Relaxed structures from a DFT study of the fcc Cu(111) / 12 C atoms per nm² / fcc Cu(111) junction

They can include metastable forms and reference structures, such as a clean host or a free molecule. Learned potentials proposed many of the starting structures, and made any amorphous part.

The stack (C8Cu116), relaxed in r2SCAN under constraints:
124
Lattice="8.7585 0 0 -4.3793 7.5851 0 0 0 34" pbc="T T F"
Cu 2.92 0 6.5
Cu 7.299 0 6.5
Cu 0.73 1.264 6.5
Cu 5.109 1.264 6.5
Cu -1.46 2.528 6.5
Cu 2.92 2.528 6.5
Cu 0.73 3.793 6.5
Cu 5.109 3.793 6.5
Cu -1.46 5.057 6.5
Cu 2.92 5.057 6.5
Cu -3.649 6.321 6.5
Cu 0.73 6.321 6.5
Cu 1.46 0 8.564
Cu 5.839 0 8.564
Cu -0.73 1.264 8.564
Cu 3.649 1.264 8.564
Cu 1.46 2.528 8.564
Cu 5.839 2.528 8.564
Cu -0.73 3.793 8.564
Cu 3.649 3.793 8.564
Cu -2.92 5.057 8.564
Cu 1.46 5.057 8.564
Cu -0.73 6.321 8.564
Cu 3.649 6.321 8.564
Cu 4.376 0 10.612
Cu 2.189 1.274 10.625
Cu 6.584 1.265 10.604
Cu 0.015 2.509 10.627
Cu 4.384 2.534 10.608
Cu 2.193 3.81 10.613
Cu 6.567 3.785 10.619
Cu 0 5.05 10.621
Cu -2.177 6.308 10.611
Cu 2.199 6.317 10.601
Cu -4.355 7.571 10.647
Cu 4.384 5.06 10.652
Cu 5.132 1.264 12.635
Cu 2.917 2.583 12.646
Cu 0.735 6.316 12.63
Cu 2.923 7.567 12.645
Cu 2.923 0.005 12.66
Cu 0.738 1.263 12.732
Cu -1.455 2.536 12.675
Cu 0.739 3.786 12.684
Cu 5.108 3.777 12.7
Cu -1.425 5.009 12.684
Cu 2.931 5.094 12.73
Cu -3.563 6.262 12.724
C -2.474 6.994 14.38
Cu 3.718 1.441 14.616
Cu 7.932 1.229 14.709
Cu 1.449 7.578 14.677
Cu 5.854 2.54 14.766
Cu 1.443 2.604 14.778
Cu -0.755 3.747 14.79
Cu 3.591 3.866 14.802
Cu 5.817 5.004 14.814
Cu 1.323 5.104 14.751
Cu 3.67 6.349 14.842
C 0.939 0.384 14.951
C -1.348 7.025 15.32
C -0.028 6.425 15.544
C 1.459 1.025 16.156
C 2.779 0.425 16.38
C 0.492 7.066 16.75
Cu 6.519 1.101 16.858
Cu 0.108 2.346 16.95
Cu 4.372 2.446 16.886
Cu 6.598 3.584 16.898
Cu 2.186 3.703 16.91
Cu -0.012 4.846 16.923
Cu 4.336 4.91 16.934
Cu 2.257 6.221 16.991
Cu 4.361 7.457 17.023
Cu -2.287 6.009 17.085
C 3.905 0.456 17.32
Cu 4.994 1.187 18.976
Cu 2.856 2.44 19.016
Cu 7.258 2.355 18.97
Cu 0.692 3.664 19.017
Cu 5.081 3.673 19
Cu 2.886 4.914 19.025
Cu 0.693 6.187 18.969
Cu -1.492 7.445 19.041
Cu 0.696 1.134 19.07
Cu -1.486 4.867 19.055
Cu 5.058 6.186 19.065
Cu 2.887 7.468 19.055
Cu 5.806 2.39 21.049
Cu 3.608 1.142 21.09
Cu 7.991 1.133 21.099
Cu 1.431 2.4 21.079
Cu -0.762 3.64 21.087
Cu 3.623 3.665 21.081
Cu 1.416 4.941 21.073
Cu 5.806 4.916 21.092
Cu -0.758 6.176 21.076
Cu 3.606 6.185 21.096
Cu -2.945 7.45 21.088
Cu 1.407 7.464 21.053
Cu 2.161 1.129 23.136
Cu 6.54 1.129 23.136
Cu -0.029 2.393 23.136
Cu 4.351 2.393 23.136
Cu 2.161 3.657 23.136
Cu 6.54 3.657 23.136
Cu -0.029 4.922 23.136
Cu 4.351 4.922 23.136
Cu -2.218 6.186 23.136
Cu 2.161 6.186 23.136
Cu -0.029 7.45 23.136
Cu 4.351 7.45 23.136
Cu 0.701 1.129 25.2
Cu 5.081 1.129 25.2
Cu 2.891 2.393 25.2
Cu 7.27 2.393 25.2
Cu 0.701 3.657 25.2
Cu 5.081 3.657 25.2
Cu -1.488 4.922 25.2
Cu 2.891 4.922 25.2
Cu 0.701 6.186 25.2
Cu 5.081 6.186 25.2
Cu -1.488 7.45 25.2
Cu 2.891 7.45 25.2

The stack (C8Cu117), relaxed in r2SCAN under constraints:
125
Lattice="8.7585 0 0 -4.3793 7.5851 0 0 0 34" pbc="T T F"
Cu 2.92 0 6.5
Cu 7.299 0 6.5
Cu 0.73 1.264 6.5
Cu 5.109 1.264 6.5
Cu -1.46 2.528 6.5
Cu 2.92 2.528 6.5
Cu 0.73 3.793 6.5
Cu 5.109 3.793 6.5
Cu -1.46 5.057 6.5
Cu 2.92 5.057 6.5
Cu -3.649 6.321 6.5
Cu 0.73 6.321 6.5
Cu 1.46 0 8.564
Cu 5.839 0 8.564
Cu -0.73 1.264 8.564
Cu 3.649 1.264 8.564
Cu 1.46 2.528 8.564
Cu 5.839 2.528 8.564
Cu -0.73 3.793 8.564
Cu 3.649 3.793 8.564
Cu -2.92 5.057 8.564
Cu 1.46 5.057 8.564
Cu -0.73 6.321 8.564
Cu 3.649 6.321 8.564
Cu 0.005 0.018 10.63
Cu 2.203 1.262 10.64
Cu 6.582 1.266 10.619
Cu 0.016 2.524 10.623
Cu 4.392 2.519 10.623
Cu -2.164 3.793 10.626
Cu 2.19 3.781 10.601
Cu 0.004 5.065 10.645
Cu 4.374 5.06 10.598
Cu -2.174 6.323 10.636
Cu 2.19 6.339 10.622
Cu 0.006 7.581 10.624
Cu 5.155 3.758 12.631
Cu 2.834 5.068 12.618
Cu -3.669 6.374 12.628
Cu 2.965 0.034 12.711
Cu 5.147 1.221 12.683
Cu 0.793 1.269 12.728
Cu -1.416 2.475 12.7
Cu 2.975 2.536 12.707
Cu 0.695 3.772 12.666
Cu 0.724 6.317 12.722
Cu 2.927 7.579 12.721
Cu -1.454 5.049 12.755
C 3.126 3.866 14.207
C 5.341 5.234 14.172
C 4.426 4.209 14.736
Cu -0.552 1.174 14.801
Cu 5.987 2.204 14.759
Cu -0.564 3.679 14.769
Cu 3.767 1.14 14.86
Cu 1.73 2.493 14.86
Cu 1.591 4.97 14.86
Cu -0.578 6.272 14.853
Cu 3.705 6.331 14.87
Cu 1.551 7.429 14.867
Cu -2.803 7.5 14.878
C -2.215 5.261 14.986
C 5.055 3.623 15.888
C -2.406 4.256 16.015
Cu 0.236 2.38 16.853
C -1.393 3.818 16.931
Cu 2.292 1.117 17.005
Cu 6.664 1.066 16.955
Cu 0.211 4.959 17.037
Cu 2.286 6.221 17.017
Cu 0.09 7.445 17.017
Cu -4.284 7.469 17.006
Cu 4.438 2.307 17.111
Cu 2.34 3.676 17.053
Cu -2.093 6.218 17.081
Cu 4.407 4.996 17.27
C -1.549 2.764 17.817
Cu -0.642 1.303 19.063
Cu 1.559 2.488 19.108
Cu 1.584 5.032 19.146
Cu -2.856 7.544 19.116
Cu 1.522 7.544 19.126
Cu 3.711 1.2 19.153
Cu 5.87 2.505 19.209
Cu 3.709 3.738 19.218
Cu -0.62 3.829 19.247
Cu -0.646 6.3 19.151
Cu 3.719 6.344 19.164
Cu -2.866 5.07 19.267
Cu 7.364 0.007 21.191
Cu 0.794 1.246 21.187
Cu 5.169 1.231 21.229
Cu 2.979 2.495 21.237
Cu 0.827 3.774 21.227
Cu 2.997 5.05 21.242
Cu 0.803 6.302 21.215
Cu -1.402 7.563 21.224
Cu -1.385 2.512 21.255
Cu 5.173 3.77 21.257
Cu -1.381 5.053 21.263
Cu -3.591 6.322 21.262
Cu 2.252 1.25 23.291
Cu 6.631 1.25 23.291
Cu 0.062 2.515 23.291
Cu 4.441 2.515 23.291
Cu -2.128 3.779 23.291
Cu 2.252 3.779 23.291
Cu 0.062 5.043 23.291
Cu 4.441 5.043 23.291
Cu -2.128 6.307 23.291
Cu 2.252 6.307 23.291
Cu -4.317 7.571 23.291
Cu 0.062 7.571 23.291
Cu -0.668 1.25 25.355
Cu 3.711 1.25 25.355
Cu 1.522 2.515 25.355
Cu 5.901 2.515 25.355
Cu -0.668 3.779 25.355
Cu 3.711 3.779 25.355
Cu -2.858 5.043 25.355
Cu 1.522 5.043 25.355
Cu -0.668 6.307 25.355
Cu 3.711 6.307 25.355
Cu -2.858 7.571 25.355
Cu 1.522 7.571 25.355

The stack (C8Cu115), relaxed in r2SCAN under constraints:
123
Lattice="8.7585 0 0 -4.3793 7.5851 0 0 0 34" pbc="T T F"
Cu 2.92 0 6.5
Cu 7.299 0 6.5
Cu 0.73 1.264 6.5
Cu 5.109 1.264 6.5
Cu -1.46 2.528 6.5
Cu 2.92 2.528 6.5
Cu 0.73 3.793 6.5
Cu 5.109 3.793 6.5
Cu -1.46 5.057 6.5
Cu 2.92 5.057 6.5
Cu -3.649 6.321 6.5
Cu 0.73 6.321 6.5
Cu 1.46 0 8.564
Cu 5.839 0 8.564
Cu -0.73 1.264 8.564
Cu 3.649 1.264 8.564
Cu 1.46 2.528 8.564
Cu 5.839 2.528 8.564
Cu -0.73 3.793 8.564
Cu 3.649 3.793 8.564
Cu -2.92 5.057 8.564
Cu 1.46 5.057 8.564
Cu -0.73 6.321 8.564
Cu 3.649 6.321 8.564
Cu 4.378 0.005 10.617
Cu 2.191 1.278 10.64
Cu 6.58 1.264 10.603
Cu 0.01 2.508 10.628
Cu 4.381 2.536 10.619
Cu 2.197 3.798 10.621
Cu 6.567 3.789 10.613
Cu 0.006 5.051 10.615
Cu 4.389 5.067 10.645
Cu -2.175 6.314 10.607
Cu 2.201 6.311 10.6
Cu -4.358 7.579 10.648
Cu 0.736 6.326 12.627
Cu 2.914 7.568 12.64
Cu 2.944 0.011 12.666
Cu 0.744 1.272 12.743
Cu 5.104 1.279 12.659
Cu 7.288 2.533 12.67
Cu 2.952 2.551 12.702
Cu 0.744 3.785 12.672
Cu 5.108 3.785 12.694
Cu -1.421 5.014 12.67
Cu 2.932 5.076 12.723
Cu -3.562 6.275 12.718
C -2.459 7.051 14.348
Cu 5.814 0.022 14.65
Cu 7.915 1.236 14.699
Cu 5.784 2.535 14.737
Cu 1.307 5.116 14.732
Cu 1.467 2.639 14.751
Cu -0.774 3.745 14.767
Cu 3.613 3.837 14.779
Cu 5.815 5.033 14.791
Cu 3.653 6.347 14.809
C 0.979 0.486 14.88
C -1.37 7.043 15.313
C -0.034 6.483 15.494
C 1.489 1.093 16.105
C 2.767 0.439 16.357
C 0.521 7.167 16.656
Cu 6.508 1.146 16.818
Cu 4.354 2.497 16.846
Cu 0.101 2.392 16.911
Cu 6.583 3.623 16.858
Cu 2.178 3.742 16.872
Cu -0.021 4.902 16.877
Cu 4.324 4.949 16.896
Cu -2.295 6.06 17.029
Cu 2.253 6.265 16.957
Cu 4.365 7.513 16.959
C 3.925 0.544 17.233
Cu 4.986 1.23 18.934
Cu 7.252 2.406 18.931
Cu 0.689 6.241 18.932
Cu 0.689 1.186 19.028
Cu 2.849 2.492 18.979
Cu 0.683 3.72 18.974
Cu 5.075 3.724 18.966
Cu -1.493 4.921 19.006
Cu 2.877 4.964 18.989
Cu 5.052 6.236 19.013
Cu -1.496 7.5 18.971
Cu 2.886 7.519 19.01
Cu 3.6 1.192 21.042
Cu 5.799 2.441 21.007
Cu 1.423 2.454 21.038
Cu -0.769 3.694 21.045
Cu 3.617 3.716 21.042
Cu 1.41 4.993 21.034
Cu 5.8 4.969 21.049
Cu -0.766 6.232 21.025
Cu -2.95 7.501 21.039
Cu 1.404 7.516 21.013
Cu 7.986 1.185 21.058
Cu 3.602 6.238 21.052
Cu 2.156 1.182 23.094
Cu 6.535 1.182 23.094
Cu -0.034 2.446 23.094
Cu 4.345 2.446 23.094
Cu 2.156 3.71 23.094
Cu 6.535 3.71 23.094
Cu -0.034 4.974 23.094
Cu 4.345 4.974 23.094
Cu -2.224 6.238 23.094
Cu 2.156 6.238 23.094
Cu -0.034 7.503 23.094
Cu 4.345 7.503 23.094
Cu 0.696 1.182 25.159
Cu 5.075 1.182 25.159
Cu 2.886 2.446 25.159
Cu 7.265 2.446 25.159
Cu 0.696 3.71 25.159
Cu 5.075 3.71 25.159
Cu -1.494 4.974 25.159
Cu 2.886 4.974 25.159
Cu 0.696 6.238 25.159
Cu 5.075 6.238 25.159
Cu -1.494 7.503 25.159
Cu 2.886 7.503 25.159

The stack (C8Cu116), relaxed in r2SCAN under constraints:
124
Lattice="8.7585 0 0 -4.3793 7.5851 0 0 0 34" pbc="T T F"
Cu 2.92 0 6.5
Cu 7.299 0 6.5
Cu 0.73 1.264 6.5
Cu 5.109 1.264 6.5
Cu -1.46 2.528 6.5
Cu 2.92 2.528 6.5
Cu 0.73 3.793 6.5
Cu 5.109 3.793 6.5
Cu -1.46 5.057 6.5
Cu 2.92 5.057 6.5
Cu -3.649 6.321 6.5
Cu 0.73 6.321 6.5
Cu 1.46 0 8.564
Cu 5.839 0 8.564
Cu -0.73 1.264 8.564
Cu 3.649 1.264 8.564
Cu 1.46 2.528 8.564
Cu 5.839 2.528 8.564
Cu -0.73 3.793 8.564
Cu 3.649 3.793 8.564
Cu -2.92 5.057 8.564
Cu 1.46 5.057 8.564
Cu -0.73 6.321 8.564
Cu 3.649 6.321 8.564
Cu 4.383 0.002 10.615
Cu 2.187 1.278 10.626
Cu 6.584 1.267 10.612
Cu 0.013 2.51 10.634
Cu 4.383 2.533 10.614
Cu 2.192 3.808 10.617
Cu 6.566 3.785 10.62
Cu 0.004 5.053 10.625
Cu 4.382 5.054 10.647
Cu -2.173 6.311 10.602
Cu 2.201 6.317 10.608
Cu -4.358 7.573 10.647
Cu 2.931 0.016 12.646
Cu 0.739 6.323 12.645
Cu 0.738 1.261 12.748
Cu 5.131 1.271 12.653
Cu -1.457 2.548 12.685
Cu 2.92 2.583 12.66
Cu 0.74 3.787 12.688
Cu 5.109 3.771 12.713
Cu -1.426 5.012 12.675
Cu 2.935 5.092 12.732
Cu -3.566 6.243 12.69
Cu 2.918 7.573 12.654
C -2.517 6.959 14.305
Cu 5.834 0.017 14.707
Cu 7.919 1.262 14.707
Cu 3.737 1.467 14.654
Cu 1.461 2.629 14.79
Cu 5.864 2.565 14.807
Cu -0.737 3.784 14.808
Cu 3.602 3.884 14.826
Cu 5.817 5.005 14.831
Cu 1.356 5.115 14.752
C 0.896 0.346 14.868
Cu 3.679 6.371 14.852
C -1.387 6.987 15.232
C -0.051 6.405 15.463
C 1.424 0.994 16.068
C 2.728 0.38 16.285
C 0.464 7.071 16.662
Cu 6.588 1.129 16.899
Cu 6.642 3.608 16.936
Cu 0.163 2.352 16.952
Cu 4.422 2.423 16.961
Cu 2.235 3.713 16.95
Cu 0.047 4.894 16.957
Cu 4.376 4.91 16.968
Cu 2.243 6.256 17.03
Cu 4.401 7.435 17.044
Cu -2.234 6.04 17.123
C 3.847 0.445 17.207
Cu 3.723 1.119 19.038
Cu 8.08 1.142 19.048
Cu 5.919 2.38 19.047
Cu -0.652 3.66 19.006
Cu 1.53 2.389 19.065
Cu 3.7 3.644 19.052
Cu 1.53 4.894 19.065
Cu 5.895 4.875 19.09
Cu -0.655 6.191 19.08
Cu 3.737 6.173 19.073
Cu -2.873 7.438 19.121
Cu 1.572 7.432 19.114
Cu 0.792 1.126 21.122
Cu 5.176 1.118 21.123
Cu 2.99 2.374 21.113
Cu 7.365 2.394 21.116
Cu 0.789 3.647 21.127
Cu 5.169 3.636 21.12
Cu -1.389 4.907 21.121
Cu 2.986 4.91 21.124
Cu 0.8 6.171 21.127
Cu 5.175 6.162 21.147
Cu -1.39 7.447 21.13
Cu 2.995 7.443 21.139
Cu 2.248 1.118 23.184
Cu 6.628 1.118 23.184
Cu 0.059 2.383 23.184
Cu 4.438 2.383 23.184
Cu 2.248 3.647 23.184
Cu 6.628 3.647 23.184
Cu 0.059 4.911 23.184
Cu 4.438 4.911 23.184
Cu -2.131 6.175 23.184
Cu 2.248 6.175 23.184
Cu 0.059 7.439 23.184
Cu 4.438 7.439 23.184
Cu 3.708 1.118 25.248
Cu 8.087 1.118 25.248
Cu 1.518 2.383 25.248
Cu 5.898 2.383 25.248
Cu -0.671 3.647 25.248
Cu 3.708 3.647 25.248
Cu 1.518 4.911 25.248
Cu 5.898 4.911 25.248
Cu -0.671 6.175 25.248
Cu 3.708 6.175 25.248
Cu -2.861 7.439 25.248
Cu 1.518 7.439 25.248

The stack (C8Cu115), relaxed in r2SCAN under constraints:
123
Lattice="8.7585 0 0 -4.3793 7.5851 0 0 0 34" pbc="T T F"
Cu 2.92 0 6.5
Cu 7.299 0 6.5
Cu 0.73 1.264 6.5
Cu 5.109 1.264 6.5
Cu -1.46 2.528 6.5
Cu 2.92 2.528 6.5
Cu 0.73 3.793 6.5
Cu 5.109 3.793 6.5
Cu -1.46 5.057 6.5
Cu 2.92 5.057 6.5
Cu -3.649 6.321 6.5
Cu 0.73 6.321 6.5
Cu 1.46 0 8.564
Cu 5.839 0 8.564
Cu -0.73 1.264 8.564
Cu 3.649 1.264 8.564
Cu 1.46 2.528 8.564
Cu 5.839 2.528 8.564
Cu -0.73 3.793 8.564
Cu 3.649 3.793 8.564
Cu -2.92 5.057 8.564
Cu 1.46 5.057 8.564
Cu -0.73 6.321 8.564
Cu 3.649 6.321 8.564
Cu 4.38 0.003 10.622
Cu 2.188 1.274 10.633
Cu 6.582 1.265 10.614
Cu 0.014 2.51 10.63
Cu 4.383 2.53 10.613
Cu 2.194 3.806 10.614
Cu 6.567 3.786 10.614
Cu 0.007 5.052 10.623
Cu 4.383 5.057 10.643
Cu -2.172 6.313 10.605
Cu 2.199 6.318 10.607
Cu -4.362 7.574 10.646
Cu 0.738 6.323 12.647
Cu 2.927 0.01 12.67
Cu 0.734 1.26 12.744
Cu 5.131 1.27 12.662
Cu -1.454 2.549 12.676
Cu 2.921 2.579 12.66
Cu 0.744 3.785 12.685
Cu 5.109 3.773 12.694
Cu -1.425 5.013 12.665
Cu 2.934 5.093 12.724
Cu -3.566 6.257 12.689
Cu 2.911 7.572 12.658
C -2.535 6.94 14.348
Cu 5.817 0.013 14.741
Cu 7.916 1.264 14.698
Cu 3.726 1.452 14.659
Cu 1.357 5.124 14.747
Cu 1.464 2.627 14.789
Cu 5.863 2.569 14.791
Cu -0.735 3.795 14.791
Cu 3.615 3.883 14.806
Cu 5.828 5.003 14.804
Cu 3.673 6.368 14.843
C 0.872 0.318 14.92
C -1.381 7.028 15.228
C -0.09 6.388 15.487
C 1.427 0.993 16.089
C 2.737 0.403 16.279
C 0.398 6.999 16.725
Cu 6.613 1.207 16.886
Cu 0.189 2.399 16.933
Cu 4.421 2.436 16.921
Cu -2.133 3.697 16.891
Cu 2.262 3.775 16.916
Cu 0.033 4.893 16.928
Cu 4.428 4.97 16.922
Cu 2.243 6.315 17.002
Cu 4.399 7.462 17.01
C 3.796 0.392 17.256
Cu -2.801 5.038 18.922
Cu -0.634 6.319 18.929
Cu -0.638 1.226 19.007
Cu 3.752 1.233 19.01
Cu 1.566 2.499 19.02
Cu 5.945 2.498 18.992
Cu -0.642 3.745 18.968
Cu 3.746 3.749 18.994
Cu 1.545 4.989 19.021
Cu 3.772 6.253 19.023
Cu -2.829 7.546 19.015
Cu 1.616 7.548 19.063
Cu 5.215 3.764 21.041
Cu -1.355 5.027 21.016
Cu 0.833 1.228 21.057
Cu 5.214 1.234 21.066
Cu -1.358 2.495 21.061
Cu 3.03 2.488 21.059
Cu 0.818 3.751 21.073
Cu 3.014 5.018 21.066
Cu -3.539 6.273 21.056
Cu 0.823 6.282 21.053
Cu -1.355 7.548 21.051
Cu 3.027 7.541 21.084
Cu 2.284 1.228 23.115
Cu 6.663 1.228 23.115
Cu 0.094 2.492 23.115
Cu 4.473 2.492 23.115
Cu -2.096 3.756 23.115
Cu 2.284 3.756 23.115
Cu 0.094 5.02 23.115
Cu 4.473 5.02 23.115
Cu -2.096 6.285 23.115
Cu 2.284 6.285 23.115
Cu -4.285 7.549 23.115
Cu 0.094 7.549 23.115
Cu -0.636 1.228 25.179
Cu 3.743 1.228 25.179
Cu 1.554 2.492 25.179
Cu 5.933 2.492 25.179
Cu -0.636 3.756 25.179
Cu 3.743 3.756 25.179
Cu -2.825 5.02 25.179
Cu 1.554 5.02 25.179
Cu -0.636 6.285 25.179
Cu 3.743 6.285 25.179
Cu -2.825 7.549 25.179
Cu 1.554 7.549 25.179

The stack (C8Cu114), relaxed in r2SCAN under constraints:
122
Lattice="8.7585 0 0 -4.3793 7.5851 0 0 0 34" pbc="T T F"
Cu 2.92 0 6.5
Cu 7.299 0 6.5
Cu 0.73 1.264 6.5
Cu 5.109 1.264 6.5
Cu -1.46 2.528 6.5
Cu 2.92 2.528 6.5
Cu 0.73 3.793 6.5
Cu 5.109 3.793 6.5
Cu -1.46 5.057 6.5
Cu 2.92 5.057 6.5
Cu -3.649 6.321 6.5
Cu 0.73 6.321 6.5
Cu 1.46 0 8.564
Cu 5.839 0 8.564
Cu -0.73 1.264 8.564
Cu 3.649 1.264 8.564
Cu 1.46 2.528 8.564
Cu 5.839 2.528 8.564
Cu -0.73 3.793 8.564
Cu 3.649 3.793 8.564
Cu -2.92 5.057 8.564
Cu 1.46 5.057 8.564
Cu -0.73 6.321 8.564
Cu 3.649 6.321 8.564
Cu 4.375 0.006 10.626
Cu 6.578 1.264 10.602
Cu 0.011 2.506 10.624
Cu 4.382 2.536 10.618
Cu 2.199 3.797 10.617
Cu 6.568 3.79 10.609
Cu 0.009 5.049 10.614
Cu 4.39 5.069 10.642
Cu -2.172 6.318 10.614
Cu 2.199 6.312 10.597
Cu -4.362 7.578 10.646
Cu 2.194 1.273 10.652
Cu 0.734 6.324 12.625
Cu 2.905 7.569 12.64
Cu 2.945 0.014 12.707
Cu 0.741 1.265 12.741
Cu 5.105 1.281 12.664
Cu 7.29 2.536 12.66
Cu 2.953 2.554 12.704
Cu 0.748 3.776 12.668
Cu 5.108 3.789 12.683
Cu -1.419 5.013 12.662
Cu 2.931 5.081 12.711
Cu -3.558 6.28 12.713
C -2.496 7.013 14.388
Cu 5.791 0.017 14.667
Cu 7.901 1.245 14.689
Cu 5.788 2.549 14.724
Cu 1.311 5.114 14.718
Cu 1.473 2.623 14.751
Cu -0.77 3.754 14.755
Cu 3.618 3.859 14.768
Cu 5.833 5.038 14.795
Cu 3.664 6.359 14.795
C 0.932 0.438 14.932
C -1.371 7.072 15.283
C -0.077 6.456 15.485
C 1.492 1.084 16.114
C 2.785 0.468 16.316
C 0.482 7.102 16.667
Cu 6.509 1.181 16.804
Cu 4.34 2.502 16.804
Cu 6.555 3.68 16.831
Cu 2.184 3.786 16.844
Cu -0.059 4.917 16.848
Cu 0.103 2.426 16.881
Cu 4.384 4.991 16.875
Cu 2.272 6.295 16.91
Cu 4.382 7.523 16.932
C 3.91 0.527 17.211
Cu 4.972 1.26 18.886
Cu 2.833 2.527 18.937
Cu 7.241 2.459 18.888
Cu 0.666 3.764 18.931
Cu 5.064 3.751 18.916
Cu -1.539 4.986 18.895
Cu 2.882 5.005 18.939
Cu 0.673 6.275 18.858
Cu 5.067 6.259 18.935
Cu -1.531 7.527 18.892
Cu 0.68 1.216 18.974
Cu 2.888 7.556 18.959
Cu -0.78 6.267 20.947
Cu 3.586 1.222 20.985
Cu 7.974 1.228 21.002
Cu 1.405 2.491 20.985
Cu 5.782 2.471 20.957
Cu -0.785 3.743 20.982
Cu 3.605 3.75 20.99
Cu 1.403 5.034 20.975
Cu 5.791 5.004 20.981
Cu 3.594 6.276 20.997
Cu -2.961 7.534 20.973
Cu 1.396 7.547 20.953
Cu 2.144 1.219 23.035
Cu 6.523 1.219 23.035
Cu -0.046 2.483 23.035
Cu 4.334 2.483 23.035
Cu 2.144 3.748 23.035
Cu 6.523 3.748 23.035
Cu -0.046 5.012 23.035
Cu 4.334 5.012 23.035
Cu -2.235 6.276 23.035
Cu 2.144 6.276 23.035
Cu -0.046 7.54 23.035
Cu 4.334 7.54 23.035
Cu 0.684 1.219 25.099
Cu 5.063 1.219 25.099
Cu 2.874 2.483 25.099
Cu 7.253 2.483 25.099
Cu 0.684 3.748 25.099
Cu 5.063 3.748 25.099
Cu -1.506 5.012 25.099
Cu 2.874 5.012 25.099
Cu 0.684 6.276 25.099
Cu 5.063 6.276 25.099
Cu -1.505 7.54 25.099
Cu 2.874 7.54 25.099

The stack (C8Cu116), relaxed in r2SCAN under constraints:
124
Lattice="8.7585 0 0 -4.3793 7.5851 0 0 0 34" pbc="T T F"
Cu 2.92 0 6.5
Cu 7.299 0 6.5
Cu 0.73 1.264 6.5
Cu 5.109 1.264 6.5
Cu -1.46 2.528 6.5
Cu 2.92 2.528 6.5
Cu 0.73 3.793 6.5
Cu 5.109 3.793 6.5
Cu -1.46 5.057 6.5
Cu 2.92 5.057 6.5
Cu -3.649 6.321 6.5
Cu 0.73 6.321 6.5
Cu 1.46 0 8.564
Cu 5.839 0 8.564
Cu -0.73 1.264 8.564
Cu 3.649 1.264 8.564
Cu 1.46 2.528 8.564
Cu 5.839 2.528 8.564
Cu -0.73 3.793 8.564
Cu 3.649 3.793 8.564
Cu -2.92 5.057 8.564
Cu 1.46 5.057 8.564
Cu -0.73 6.321 8.564
Cu 3.649 6.321 8.564
Cu 8.754 0.005 10.617
Cu 2.194 1.265 10.624
Cu 6.573 1.267 10.616
Cu 0.021 2.519 10.641
Cu 4.388 2.527 10.612
Cu -2.17 3.794 10.633
Cu 2.201 3.792 10.616
Cu 0.01 5.04 10.627
Cu 4.386 5.067 10.644
Cu -2.191 6.312 10.615
Cu 2.196 6.319 10.618
Cu 0.012 7.582 10.611
Cu 2.973 0.025 12.636
Cu 7.255 0.01 12.688
Cu 0.736 1.221 12.737
Cu 5.118 1.273 12.69
Cu -1.434 2.515 12.676
Cu 2.928 2.54 12.678
Cu 0.772 3.753 12.724
Cu 5.117 3.787 12.66
Cu -1.413 5.033 12.705
Cu 2.911 5.058 12.698
Cu 0.748 6.299 12.669
Cu 5.042 6.363 12.693
C -1.541 6.272 14.235
C -2.723 7.148 14.305
Cu 3.69 1.395 14.75
Cu 7.922 1.283 14.792
Cu 1.444 2.472 14.819
Cu 5.827 2.518 14.773
Cu -0.729 3.722 14.752
Cu 3.641 3.813 14.765
Cu 1.533 5.044 14.8
Cu 5.765 4.954 14.762
Cu 3.687 6.37 14.776
Cu 1.459 7.543 14.769
C 1.739 0.421 15.535
C -0.797 6.498 15.456
C 0.392 6.023 16.129
C -1.451 7.531 16.208
Cu 0.685 3.973 16.845
Cu 7.2 0.075 16.888
Cu 0.596 1.401 16.863
Cu 5.122 1.492 16.902
Cu -1.511 2.632 16.899
Cu 2.858 2.723 16.911
Cu 5.06 3.927 16.891
Cu -1.561 5.05 16.914
Cu 2.966 5.162 16.871
Cu -3.71 6.487 16.895
C 3.672 0.172 17.429
C 0.474 6.881 17.359
Cu 1.357 2.693 18.939
Cu 1.392 5.225 18.926
Cu 1.381 0.147 18.995
Cu 5.846 0.083 18.971
Cu -0.782 1.387 18.965
Cu 3.542 1.412 18.958
Cu 5.771 2.659 19.004
Cu -0.799 3.905 18.986
Cu 3.563 3.93 18.988
Cu 5.769 5.173 18.974
Cu -0.845 6.42 19.028
Cu 3.632 6.436 18.975
Cu -0.068 0.127 21.045
Cu 4.32 0.133 21.049
Cu 2.119 1.406 21.037
Cu 6.501 1.379 21.02
Cu -0.072 2.654 21.048
Cu 4.299 2.651 21.031
Cu 2.108 3.926 21.022
Cu -0.065 5.18 21.039
Cu 4.315 5.179 21.047
Cu 2.134 6.441 21.046
Cu -2.259 3.919 21.052
Cu -2.262 6.448 21.053
Cu 2.859 0.124 23.099
Cu 7.238 0.124 23.099
Cu 0.669 1.389 23.099
Cu 5.048 1.389 23.099
Cu -1.521 2.653 23.099
Cu 2.859 2.653 23.099
Cu 0.669 3.917 23.099
Cu 5.048 3.917 23.099
Cu -1.521 5.181 23.099
Cu 2.859 5.181 23.099
Cu -3.71 6.445 23.099
Cu 0.669 6.445 23.099
Cu 1.399 0.124 25.164
Cu 5.778 0.124 25.164
Cu -0.791 1.389 25.164
Cu 3.589 1.389 25.164
Cu 1.399 2.653 25.164
Cu 5.778 2.653 25.164
Cu -0.791 3.917 25.164
Cu 3.589 3.917 25.164
Cu -2.98 5.181 25.164
Cu 1.399 5.181 25.164
Cu -0.791 6.445 25.164
Cu 3.589 6.445 25.164
